Relaxed structures: R-3m LiCoO2(10-14) on P4mm BaTiO3(110)

3 cells of LiCoO2(10-14) on 2 of BaTiO3(110), with [20-2-1] along [1-10]; the film is strained by −0.3% and −4.0% in the plane and +1.6% along its normal. The learned potential PET-MAD placed the film on the substrate, for up to three pairs of terminations. DFT then relaxed up to 6 Å on each side of the interface, with the rest of the substrate held and the rest of the film rigid, and the same atoms of each slab alone.

The interface (14 Ba, 27 Co, 27 Li, 96 O and 14 Ti atoms), relaxed in r2SCAN+rVV10:
178
Lattice="0 5.6231 0 -8.0758 0 0 0 0 51.2" pbc="T T F"
O -6.103 1.396 6.846
O -2.065 1.396 6.846
Ba -4.04 5.618 7.867
Ba -0.002 5.618 7.867
O -4.111 2.929 8.029
O -0.073 2.929 8.029
Ti -6.017 2.592 8.11
Ti -1.979 2.592 8.11
O -6.12 4.353 9.352
O -2.082 4.353 9.352
O -6.091 1.456 9.516
O -2.053 1.456 9.516
Ti -5.972 5.542 10.822
Ti -1.935 5.542 10.822
O -4.129 5.612 10.82
O -0.091 5.612 10.82
Ba -8.06 2.79 10.866
Ba -4.022 2.79 10.866
O -6.101 1.406 12.248
O -2.063 1.406 12.248
O -6.101 4.217 12.248
O -2.063 4.217 12.248
Ba -8.063 0 13.654
Ba -4.025 0 13.654
Ti -5.989 2.812 13.654
O -4.123 2.812 13.654
Ti -1.951 2.812 13.654
O -0.085 2.812 13.654
O -6.101 1.406 15.06
O -2.063 1.406 15.06
O -6.101 4.217 15.06
O -2.063 4.217 15.06
Ti -5.989 0 16.465
O -4.123 0 16.465
Ti -1.951 0 16.465
O -0.085 0 16.465
Ba -8.063 2.812 16.465
Ba -4.025 2.812 16.465
O -6.101 1.406 17.871
O -2.063 1.406 17.871
O -6.101 4.217 17.871
O -2.063 4.217 17.871
Ba -8.063 0 19.277
Ba -4.025 0 19.277
Ti -5.989 2.812 19.277
O -4.123 2.812 19.277
Ti -1.951 2.812 19.277
O -0.085 2.812 19.277
O -6.112 1.445 20.664
O -2.065 1.446 20.66
O -6.099 4.241 20.72
O -2.064 4.239 20.722
Ba -8.062 2.824 22.039
O -4.133 0.048 22.074
O -0.106 0.018 22.117
Ba -4.029 2.837 22.069
Ti -5.958 5.593 22.108
Ti -1.942 5.59 22.11
O -6.084 1.488 23.424
O -2.079 1.508 23.409
O -6.065 4.398 23.606
O -2.155 4.427 23.615
Ti -6.029 2.723 24.747
Ti -1.952 2.724 24.738
O -0.092 3.042 24.707
O -4.127 2.922 24.916
Ba -0.01 0.059 25.122
Ba -4.036 0.068 25.226
O -1.869 1.614 26.123
O -6.351 1.668 26.134
O -0.082 0.097 27.822
O -5.431 0.076 27.966
O -2.82 0.071 27.971
Co -6.772 1.423 27.981
Co -1.474 1.414 27.981
O -0.087 2.733 28.148
Co -4.125 1.385 28.178
O -2.8 2.732 28.245
Li -6.816 4.272 28.188
Li -1.429 4.273 28.187
O -5.446 2.737 28.253
Li -4.125 4.234 28.255
O -6.828 1.424 29.923
O -1.419 1.425 29.923
O -4.122 1.442 30.016
Li -0.085 5.596 30.023
Co -5.476 2.747 30.128
Co -2.77 2.747 30.124
Co -0.086 2.748 30.061
Li -5.493 5.571 30.088
Li -2.754 5.57 30.086
O -6.816 4.074 30.216
O -1.43 4.074 30.215
O -4.123 4.068 30.25
O -5.476 2.807 32.049
O -2.771 2.807 32.046
O -0.086 2.806 32.009
Li -6.825 1.327 32.134
Li -1.421 1.326 32.132
Co -6.82 4.134 32.13
Co -4.123 4.131 32.144
Co -1.427 4.134 32.129
Li -4.123 1.329 32.184
O -5.471 5.457 32.238
O -2.776 5.457 32.238
O -0.085 5.459 32.235
O -6.816 4.196 34.05
O -4.124 4.196 34.05
O -1.432 4.196 34.05
Li -5.469 2.71 34.152
Li -2.777 2.71 34.152
Li -0.085 2.71 34.152
Co -5.469 5.522 34.152
Co -2.777 5.522 34.152
Co -0.086 5.522 34.152
O -6.815 1.224 34.254
O -4.123 1.224 34.254
O -1.431 1.224 34.254
O -5.47 5.585 36.071
O -2.778 5.585 36.071
O -0.086 5.585 36.071
Co -6.815 1.287 36.173
Co -4.123 1.287 36.173
Co -1.431 1.287 36.173
Li -6.815 4.099 36.173
Li -4.123 4.099 36.173
Li -1.431 4.099 36.173
O -5.469 2.613 36.275
O -2.777 2.613 36.275
O -0.086 2.613 36.275
O -6.816 1.35 38.091
O -4.124 1.35 38.091
O -1.432 1.35 38.091
Co -5.469 2.676 38.193
Co -2.777 2.676 38.193
Co -0.086 2.676 38.193
Li -5.469 5.487 38.193
Li -2.777 5.487 38.193
Li -0.085 5.487 38.193
O -6.815 4.001 38.295
O -4.123 4.001 38.295
O -1.431 4.001 38.295
O -5.47 2.738 40.112
O -2.778 2.738 40.112
O -0.086 2.738 40.112
Li -6.815 1.252 40.214
Li -4.123 1.252 40.214
Li -1.431 1.252 40.214
Co -6.815 4.064 40.214
Co -4.123 4.064 40.214
Co -1.431 4.064 40.214
O -5.469 5.39 40.316
O -2.777 5.39 40.316
O -0.086 5.39 40.316
O -6.815 4.125 42.125
O -4.123 4.125 42.125
O -1.431 4.125 42.125
Co -5.469 5.435 42.249
Co -2.777 5.435 42.249
Co -0.085 5.435 42.249
Li -5.471 2.671 42.292
Li -2.779 2.671 42.292
Li -0.087 2.671 42.292
O -6.815 1.12 42.386
O -4.123 1.12 42.386
O -1.432 1.12 42.386
Co -6.814 1.223 44.215
Co -4.122 1.223 44.215
Co -1.43 1.223 44.215
O -5.468 5.496 44.181
O -2.776 5.496 44.181
O -0.084 5.496 44.181
O -5.468 2.485 44.337
O -2.776 2.485 44.337
O -0.084 2.485 44.337
Li -6.814 3.959 44.343
Li -4.122 3.959 44.343
Li -1.43 3.959 44.343

The strained slab of R-3m LiCoO2(10-14) alone (27 Co, 27 Li and 54 O atoms), relaxed in r2SCAN+rVV10:
108
Lattice="0 5.6231 0 -8.0758 0 0 0 0 30.24" pbc="T T F"
O -5.47 0.063 6.959
O -2.777 0.063 6.959
O -0.086 0.063 6.959
Li -6.815 4.21 6.987
Li -4.123 4.21 6.987
Li -1.432 4.21 6.987
Co -6.815 1.316 7.084
Co -4.123 1.316 7.084
Co -1.432 1.316 7.084
O -5.469 2.67 7.132
O -2.777 2.67 7.132
O -0.086 2.67 7.132
O -6.815 1.433 8.924
O -4.123 1.433 8.924
O -1.431 1.433 8.924
Co -5.47 2.741 9.047
Co -2.777 2.741 9.047
Co -0.086 2.741 9.047
Li -5.47 5.519 9.001
Li -2.778 5.519 9.001
Li -0.086 5.519 9.001
O -6.816 4.055 9.169
O -4.123 4.055 9.169
O -1.432 4.055 9.169
O -5.469 2.796 10.974
O -2.777 2.796 10.974
O -0.086 2.796 10.974
Li -6.816 1.312 11.108
Li -4.124 1.312 11.108
Li -1.432 1.312 11.108
Co -6.815 4.12 11.078
Co -4.123 4.12 11.078
Co -1.431 4.12 11.078
O -5.469 5.444 11.182
O -2.777 5.444 11.182
O -0.086 5.444 11.182
O -6.816 4.18 12.997
O -4.124 4.18 12.997
O -1.432 4.18 12.997
Li -5.469 2.694 13.099
Li -2.777 2.694 13.099
Li -0.085 2.694 13.099
Co -5.469 5.506 13.099
Co -2.777 5.506 13.099
Co -0.086 5.506 13.099
O -6.815 1.208 13.201
O -4.123 1.208 13.201
O -1.431 1.208 13.201
O -5.47 5.568 15.018
O -2.778 5.568 15.018
O -0.086 5.568 15.018
Co -6.815 1.271 15.12
Co -4.123 1.271 15.12
Co -1.431 1.271 15.12
Li -6.815 4.082 15.12
Li -4.123 4.082 15.12
Li -1.431 4.082 15.12
O -5.469 2.597 15.222
O -2.777 2.597 15.222
O -0.086 2.597 15.222
O -6.816 1.334 17.038
O -4.124 1.334 17.038
O -1.432 1.334 17.038
Co -5.469 2.659 17.14
Co -2.777 2.659 17.14
Co -0.086 2.659 17.14
Li -5.469 5.471 17.14
Li -2.777 5.471 17.14
Li -0.085 5.471 17.14
O -6.815 3.985 17.243
O -4.123 3.985 17.243
O -1.431 3.985 17.243
O -5.47 2.722 19.059
O -2.778 2.722 19.059
O -0.086 2.722 19.059
Li -6.815 1.236 19.161
Li -4.123 1.236 19.161
Li -1.431 1.236 19.161
Co -6.815 4.048 19.161
Co -4.123 4.048 19.161
Co -1.431 4.048 19.161
O -5.469 5.373 19.263
O -2.777 5.373 19.263
O -0.086 5.373 19.263
O -6.815 4.108 21.072
O -4.123 4.108 21.072
O -1.431 4.108 21.072
Li -5.471 2.655 21.239
Li -2.779 2.655 21.239
Li -0.087 2.655 21.239
Co -5.469 5.419 21.196
Co -2.777 5.419 21.196
Co -0.085 5.419 21.196
O -6.815 1.103 21.333
O -4.123 1.103 21.333
O -1.432 1.103 21.333
O -5.468 5.48 23.128
O -2.776 5.48 23.128
O -0.084 5.48 23.128
Co -6.814 1.207 23.162
Co -4.122 1.207 23.162
Co -1.43 1.207 23.162
O -5.468 2.469 23.284
O -2.776 2.469 23.284
O -0.084 2.469 23.284
Li -6.814 3.943 23.29
Li -4.122 3.943 23.29
Li -1.43 3.943 23.29
